Relaxed surfaces of Sr7Mn4O15 (P21/c)

Miller indices refer to the conventional cell with roughly a = 6.8 Å, b = 9.6 Å, c = 10.4 Å, beta = 91.9°. A slab's termination, or an adsorbate's site, needn't be the most stable one. Unless it was free, the lattice is the bulk crystal's, which may come from another functional.

A (12-1) slab (24 Mn, 90 O and 42 Sr atoms, net moment 2 μB), relaxed in r2SCAN+U with the first 60 atoms held:
156
Lattice="12.2334 0 0 -5.0006 15.05 0 0 0 27.3611" pbc="T T F"
Mn -0.328 4.978 11.643
Sr 1.918 7.338 11.56
O 7.819 3.724 11.684
Mn -2.087 10.186 11.778
O 5.219 15.038 11.904
O -0.47 9.184 12.039
O 0.062 3.153 12.11
O -1.278 11.799 12.143
Sr 5.729 5.376 12.224
O 4.939 7.816 12.156
Sr 1.006 0.661 12.266
O 10.164 4.838 12.261
Sr 4.082 10.494 12.28
O 1.922 12.11 12.43
Mn 5.838 13.403 12.433
Sr -0.226 13.952 12.645
O 3.616 1.364 12.819
Sr 7.233 8.889 12.819
O 6.479 11.484 12.781
O 7.987 6.294 12.857
Sr 2.459 3.826 12.993
Mn 8.628 4.375 13.204
O 0.31 5.669 13.207
Sr 6.227 2.067 13.372
Sr -1.85 7.284 13.358
Sr -3.496 12.402 13.414
O 4.302 12.94 13.377
O 3.51 5.979 13.495
O -2.706 9.963 13.481
O 2.171 14.625 13.528
O 2.703 8.594 13.598
O 9.247 2.74 13.733
Mn 4.319 7.592 13.86
Mn 2.56 12.8 13.995
O 6.647 14.054 13.953
Sr 0.314 10.44 14.078
O 7.011 4.299 14.238
O -2.386 14.393 14.206
Sr 9.429 0.364 14.315
O 1.52 1.869 14.502
O 5.855 6.748 14.486
O 5.021 9.364 14.478
Mn 3.252 1.007 14.602
Sr -0.692 3.586 14.669
Mn 7.597 6.166 14.736
O 2.924 11.111 14.669
O 9.33 5.304 14.836
O 4.994 0.425 14.851
O 0.827 12.858 14.86
Sr 1.42 6.809 15.022
O 3.838 2.873 15.1
O 8.235 7.829 15.132
Mn 3.289 9.422 15.343
Sr 5.535 11.782 15.26
O -0.798 8.168 15.385
Mn 1.529 14.631 15.478
O 1.602 4.432 15.605
O 3.146 13.629 15.74
O 3.678 7.597 15.81
O -3.678 12.26 15.857
O 4.033 8.943 7.935
O -1.319 14.338 8.19
Mn 6.951 5.643 8.344
O 8.118 4.321 8.449
O 2.166 10.633 8.419
Sr 2.14 1.219 8.459
O 1.387 3.546 8.488
Sr 0.382 6.118 8.676
O 7.29 7.374 8.71
Sr 4.545 11.071 8.658
O -1.786 7.619 8.803
Mn 2.475 8.899 8.818
O 7.261 12.096 9.033
Sr 8.449 9.372 9.085
O 4.412 1.814 9.182
O 2.737 6.901 9.192
Sr 3.442 4.501 9.417
O 0.662 8.515 9.515
Sr 5.859 14.636 9.538
Mn -0.305 14.875 9.509
Sr 6.909 2.591 9.619
O 5.686 5.312 9.572
O 8.696 0.859 9.69
Sr 5.093 7.813 9.695
O 0.037 1.474 9.822
Sr -2.396 12.621 9.759
O -0.872 4.202 9.934
O -1.51 10.215 9.874
O 0.472 13.39 10.022
Mn 0.701 3.191 10.147
Sr 9.258 5.919 10.163
Mn -1.031 8.393 10.228
O 6.191 9.995 10.392
Sr 0.819 10.97 10.381
O 3.063 9.377 10.457
O 5.085 12.53 10.745
O -1.722 14.948 10.652
O 2.306 2.393 10.759
O 1.399 4.912 10.842
Mn 6.864 11.66 10.773
Mn 4.024 1.745 11.049
O -0.625 6.682 10.962
O 5.699 0.823 11.125
Sr 9.991 2.401 11.127
O 8.567 11.022 11.143
Sr 2.802 14.215 11.068
O -2.793 8.416 11.203
O 7.429 13.515 11.386
O 4.649 3.38 11.536
O 7.321 1.231 15.815
Sr 4.377 5.104 15.898
Sr -2.93 9.854 15.941
Sr -4.518 14.918 15.86
O 1.597 9.229 16.023
O 10.609 1.444 16.098
Mn 2.204 2.76 16.157
Sr 8.387 3.374 16.283
O 2.86 0.891 16.514
Sr 6.107 8.32 16.519
O -0.602 10.672 16.489
Sr -1.424 13.374 16.65
O 7.497 6.043 16.795
Sr 10.008 6.533 16.949
Mn -0.04 8.776 16.948
O 3.951 10.075 17.042
Sr 1.696 11.777 17.048
Sr 5.141 1.797 17.06
O 0.649 2.383 17.17
O 10.842 4.088 17.166
O 7.042 10.494 17.202
O 6.303 13.106 17.174
O 1.006 14.451 17.208
O 0.619 7.054 17.441
O 6.115 3.95 17.493
Mn 10.939 2.24 17.645
Mn 8.007 12.087 17.613
O 2.988 3.355 17.71
Sr 8.617 0.005 17.823
Sr 0.851 4.714 17.916
O -1.614 8.753 17.87
O 5.109 6.524 18.04
Sr 2.672 8.231 18.083
O -2.678 11.29 18.132
O -3.705 13.935 18.07
Mn 6.492 5.492 18.154
O 9.317 2.227 18.286
Mn -0.966 10.689 18.285
O 0.701 9.722 18.474
O -0.239 12.223 18.58
O 11.545 0.708 18.67
Sr 1.757 1.058 18.751
Sr 5.275 11.199 18.796
Mn 6.563 13.884 18.779
O 4.869 13.549 19.263
O 7.206 12.281 19.381
O 7.329 5.531 19.508

A (131) slab (32 Mn, 120 O and 56 Sr atoms), relaxed in r2SCAN+U with the first 84 atoms held:
208
Lattice="12.601 0 0 0.9816 19.4015 0 0 0 26.5747" pbc="T T F"
O 9.203 9.815 11.623
Sr 6.921 11.237 11.605
Sr 11.352 17.771 11.618
O 6.411 3.173 11.787
Sr 8.943 4.885 11.83
Sr 11.449 8.424 11.82
O 4.642 9.557 11.813
O 3.169 16.375 11.764
O 8.941 0.286 11.947
Sr 2.133 1.419 11.939
Mn 5.216 1.674 11.901
Mn 7.788 1.699 11.879
Sr 11.026 2.002 11.871
Sr 0.491 4.922 11.88
Sr 4.639 4.958 11.929
Sr 2.557 7.842 11.889
Mn 5.795 8.144 11.88
Mn 8.366 8.169 11.859
O 1.16 9.853 11.896
Mn 10.159 11.384 11.87
Mn 12.73 11.378 11.903
Sr 0.982 14.622 11.88
Sr 9.434 14.561 11.874
Sr 5.13 14.684 11.886
Mn 1.834 17.867 11.857
Mn 4.405 17.861 11.89
O 13.404 19.392 11.863
O 7.171 6.67 11.972
O 11.395 12.87 11.996
O 4.379 0.028 12.137
Sr 3.212 11.474 12.142
Sr 7.643 18.007 12.155
O 13.347 16.969 13.017
O 8.743 2.708 13.106
O 7.032 9.007 13.097
O 9.006 12.042 13.122
O 6.62 1.012 13.244
O 4.186 2.453 13.212
O 9.455 7.626 13.221
O 11.326 10.556 13.155
O 3.029 18.53 13.206
O 12.856 7.092 13.325
O 4.855 7.359 13.273
O 5.524 12.264 13.334
O 3.089 13.706 13.302
O 7.662 15.589 13.34
O 5.345 17.059 13.273
O 0.704 2.675 13.424
O 10.984 4.161 13.391
O 2.678 5.711 13.449
O 0.966 12.009 13.44
O 9.945 17.15 13.529
Sr 6.497 3.243 14.404
O 5.33 14.689 14.409
Sr 3.048 16.111 14.391
O 10.915 1.848 14.55
Mn 9.58 3.34 14.643
O 8.549 4.865 14.65
O 2.538 8.047 14.574
Sr 5.07 9.759 14.617
Mn 4.493 13.044 14.645
Sr 7.576 13.298 14.607
O 0.769 14.431 14.599
Sr 4.579 0.034 14.66
Sr 8.728 0.095 14.666
Sr 0.275 0.156 14.672
Mn 12.152 3.334 14.676
O 5.068 5.16 14.734
Sr 10.861 6.293 14.726
Mn 1.343 6.548 14.687
Mn 3.915 6.573 14.666
Sr 7.153 6.876 14.657
Sr 0.766 9.832 14.716
Sr 9.219 9.796 14.666
Sr 11.285 12.716 14.675
Mn 1.922 13.018 14.667
O 9.888 14.727 14.683
Mn 6.286 16.258 14.657
Mn 8.857 16.252 14.689
O 3.298 11.545 14.759
O 7.522 17.744 14.782
Sr 2.789 3.48 14.941
O 0.506 4.902 14.923
Sr 11.94 16.348 14.928
O 2.771 5.938 7.844
O 12.844 7.493 7.936
O 1.205 17.123 7.887
O 9.448 12.101 7.989
O 6.904 13.667 7.953
O 11.401 15.465 7.994
O 8.897 17.146 8.041
O 8.423 2.152 8.075
O 5.162 7.457 8.081
O 0.897 2.11 8.195
O 0.452 4.816 8.712
Sr 2.713 3.716 8.806
Sr 2.53 13.01 8.789
Sr 10.975 6.2 8.878
Sr 13.464 19.313 8.88
O 8.522 4.675 9.045
Mn 1.382 6.513 8.989
Mn 8.267 12.922 8.989
Sr 7.121 15.864 8.972
Mn 12.67 16.267 9.017
Sr 9.56 19.298 9.004
O 10.944 1.821 9.102
Mn 9.504 3.104 9.112
Mn 12.377 3.126 9.149
Mn 3.976 6.529 9.075
O 6.939 11.455 9.086
O 4.519 14.394 9.127
Mn 10.08 16.264 9.122
O 11.341 17.739 9.136
Sr 6.521 3.146 9.239
O 5.028 4.966 9.217
Sr 9.028 10.044 9.22
Mn 5.708 12.963 9.171
Sr 3.074 16.411 9.221
Sr 7.005 6.576 9.309
O 2.648 8.035 9.303
Sr 0.722 9.379 9.297
Sr 4.902 9.489 9.255
Sr 11.346 13.317 9.275
O 9.142 14.556 9.292
O 1.203 14.779 9.269
Sr 5.424 19.39 9.544
O 4.349 11.858 9.816
O 10.906 4.112 10.099
O 4.157 2.171 10.444
O 2.58 5.629 10.37
O 12.822 7.08 10.42
O 9.405 7.442 10.441
O 1.028 17.213 10.408
O 6.996 8.821 10.521
O 11.526 10.697 10.523
O 9.161 12.213 10.539
O 6.745 13.618 10.502
O 11.428 15.502 10.531
O 6.549 0.843 10.602
O 8.781 2.626 10.648
O 9.029 16.887 10.587
O 5.579 17.201 10.554
O 3.323 18.684 10.551
O 0.636 2.826 10.664
O 4.847 7.163 10.688
O 1.227 12.212 10.652
O 8.524 2.412 15.833
O 4.892 7.587 15.839
O 3.182 13.898 15.932
O 11.646 18.675 15.908
O 2.796 0.927 16.026
O 0.494 2.479 16.019
O 10.768 3.994 16.012
O 2.728 5.885 16.011
O 7.284 9.109 16.023
O 8.991 12.001 16.042
O 1.033 12.172 15.956
O 7.371 15.422 16.013
O 5.14 16.915 16.007
O 1.604 17.26 16.004
O 12.926 7.252 16.118
O 5.575 12.557 16.096
O 11.365 10.574 16.155
O 5.094 2.474 16.257
O 9.582 16.819 16.321
O 9.637 7.373 16.637
Sr 5.173 14.704 17
O 7.08 6.81 17.21
Sr 2.686 8.092 17.2
O 11.401 12.978 17.219
Sr 7.457 17.728 17.22
O 0.474 0.123 17.31
Sr 10.941 1.532 17.268
Mn 3.874 1.614 17.298
Sr 0.728 4.688 17.31
Sr 8.725 5.011 17.262
O 4.679 9.735 17.285
Sr 3.11 11.536 17.315
Sr 9.626 14.438 17.324
Mn 10.743 17.971 17.296
O 2.732 3.167 17.433
Mn 8.213 8.324 17.37
O 1.185 9.969 17.396
O 11.919 16.44 17.404
O 9.397 19.195 17.423
O 5.003 0.153 17.477
Sr 5.059 5.034 17.465
Mn 5.656 8.168 17.483
Mn 10.109 11.496 17.506
Mn 12.719 11.534 17.52
Sr 0.959 14.587 17.471
Mn 13.287 17.793 17.538
Mn 1.376 1.764 17.591
Sr 3.581 18.24 17.573
Sr 7.017 1.785 17.714
Sr 11.532 8.721 17.678
O 9.256 9.798 17.739
Sr 7.111 11.125 17.689
O 6.986 3.951 18.236
O 4.556 7.221 18.464
O 1.272 12.493 18.527
O 8.965 12.49 18.541
O 1.806 16.859 18.53
O 11.846 18.682 18.496
O 2.692 0.999 18.62
O 0.208 2.644 18.565
O 6.94 8.877 18.597
O 11.482 10.923 18.7
